Relaxed structures: Zn0.875Cd0.125Se/Zn0.75Mg0.25S0.375Se0.625 on Zn0.875Cd0.125Se(001)

Each layer is strained to the substrate's lattice, and an alloy is one quasirandom cell.

Bulk Zn0.75Mg0.25S0.375Se0.625, strained in its (001) plane (4 Mg, 6 S, 10 Se and 12 Zn atoms), relaxed in r2SCAN+rVV10:
32
Lattice="8.0695 0 0 0 8.0695 0 0 0 10.9889" pbc="T T T"
Mg 0.055 4.046 0.738
Mg 3.98 4.061 0.78
Zn 4.058 8.045 0.82
Zn 8.052 8.042 0.795
S 2.001 8.012 2.056
S 6.076 8.066 2.115
Se 6.076 4.035 2.211
S 1.995 4.099 2.173
Mg 1.954 1.998 3.421
Zn 1.947 6.088 3.419
Zn 6.125 1.927 3.496
Zn 6.127 6.141 3.472
Se 4.075 1.995 4.832
S 8.035 1.993 4.849
S 0.01 6.083 4.777
Se 4.029 6.082 4.759
Zn 8.045 4.063 6.046
Zn 4.057 4.065 6.147
Zn 0.033 8.046 6.098
Zn 3.993 8.044 6.199
S 1.99 7.996 7.415
Se 6.075 4.044 7.536
Se 1.991 4.091 7.468
Se 6.071 8.067 7.498
Mg 2.018 1.906 8.819
Zn 1.999 6.14 8.834
Zn 6.062 1.993 8.92
Zn 6.051 6.082 8.912
Se 4.065 1.949 10.344
Se 8.049 1.938 10.333
Se 0.01 6.123 10.271
Se 4.01 6.127 10.27

A superlattice of the two layers (3 Cd, 7 Mg, 11 S, 37 Se and 38 Zn atoms), relaxed in r2SCAN:
96
Lattice="8.0695 0 0 0 8.0695 0 0 0 33.5954" pbc="T T T"
Cd 4.047 4.045 0.727
Zn 8.04 4.038 0.657
Zn 8.056 8.061 0.701
Zn 4.033 8.051 0.794
Se 1.988 8.054 2.137
Se 1.885 4.046 2.185
Se 6.17 4.045 2.234
Se 6.069 8.052 2.165
Zn 1.99 2.002 3.53
Zn 6.077 1.996 3.579
Zn 1.986 6.064 3.582
Zn 6.077 6.069 3.611
Se 4.009 2.019 4.926
Se 0.024 2.009 4.973
Se 4.021 6.05 4.978
Se 0.008 6.059 5.027
Zn 0.026 0.022 6.384
Zn 4.005 0.022 6.368
Zn 0.028 4.011 6.387
Zn 4.005 4.012 6.373
Se 6.056 0.098 7.712
Se 6.05 3.925 7.729
Se 2.007 0.002 7.816
Se 2.017 4.036 7.838
Zn 1.995 2.005 9.241
Zn 6.079 1.999 9.237
Zn 1.992 6.068 9.244
Cd 6.085 6.052 9.245
Se 4.039 1.928 10.595
Se 0.002 2.034 10.701
Se 3.931 6.147 10.709
Se 0.11 6.039 10.815
Zn 0.022 0.033 12.146
Zn 4.02 0.036 12.142
Zn 0.031 4.007 12.2
Cd 4.024 4.002 12.19
Se 6.052 0.023 13.531
Se 2.025 0.044 13.563
Se 1.925 4.023 13.75
Se 6.162 4.028 13.7
Zn 6.069 1.969 15.044
Zn 2.013 6.136 15.011
Zn 6.071 6.116 14.995
Zn 2.014 1.964 15.078
Se 4.05 6.132 16.397
Se 8.068 6.152 16.404
Se 0.001 1.929 16.464
Se 4.047 1.947 16.457
Mg 0.052 4.062 17.839
Mg 3.994 4.062 17.884
Zn 4.057 8.047 17.933
Zn 8.061 8.048 17.924
S 2.01 8.007 19.18
S 6.075 8.068 19.232
Se 6.082 4.03 19.323
S 1.999 4.096 19.272
Mg 1.949 1.997 20.532
Zn 1.951 6.078 20.542
Zn 6.126 1.928 20.615
Zn 6.13 6.137 20.596
Se 4.069 1.99 21.945
S 0.014 6.08 21.904
Se 4.031 6.078 21.883
S 8.039 1.988 21.969
Zn 8.047 4.056 23.179
Zn 0.037 8.045 23.234
Zn 4.057 4.057 23.267
Zn 3.991 8.044 23.324
Se 1.997 4.09 24.595
S 1.994 8.009 24.556
Se 6.068 8.066 24.629
Se 6.071 4.038 24.66
Mg 2.028 1.923 25.964
Zn 2.003 6.139 25.963
Zn 6.042 6.075 26.039
Zn 6.06 1.993 26.056
Se 0.009 6.115 27.388
Se 4.008 6.118 27.411
Se 4.068 1.957 27.491
Se 8.053 1.96 27.463
Mg 0.053 4.064 28.871
Mg 3.978 4.065 28.925
Zn 4.056 8.042 28.947
Zn 8.051 8.043 28.885
S 1.977 8.007 30.159
S 6.097 8.053 30.217
Se 6.078 4.043 30.349
S 1.987 4.094 30.322
Mg 1.91 1.969 31.544
Zn 6.143 1.914 31.594
Zn 1.913 6.104 31.558
Zn 6.149 6.15 31.619
Se 4.019 6.186 32.842
Se 4.07 1.873 32.878
S 8.014 1.99 33.01
S 0.008 6.08 32.967
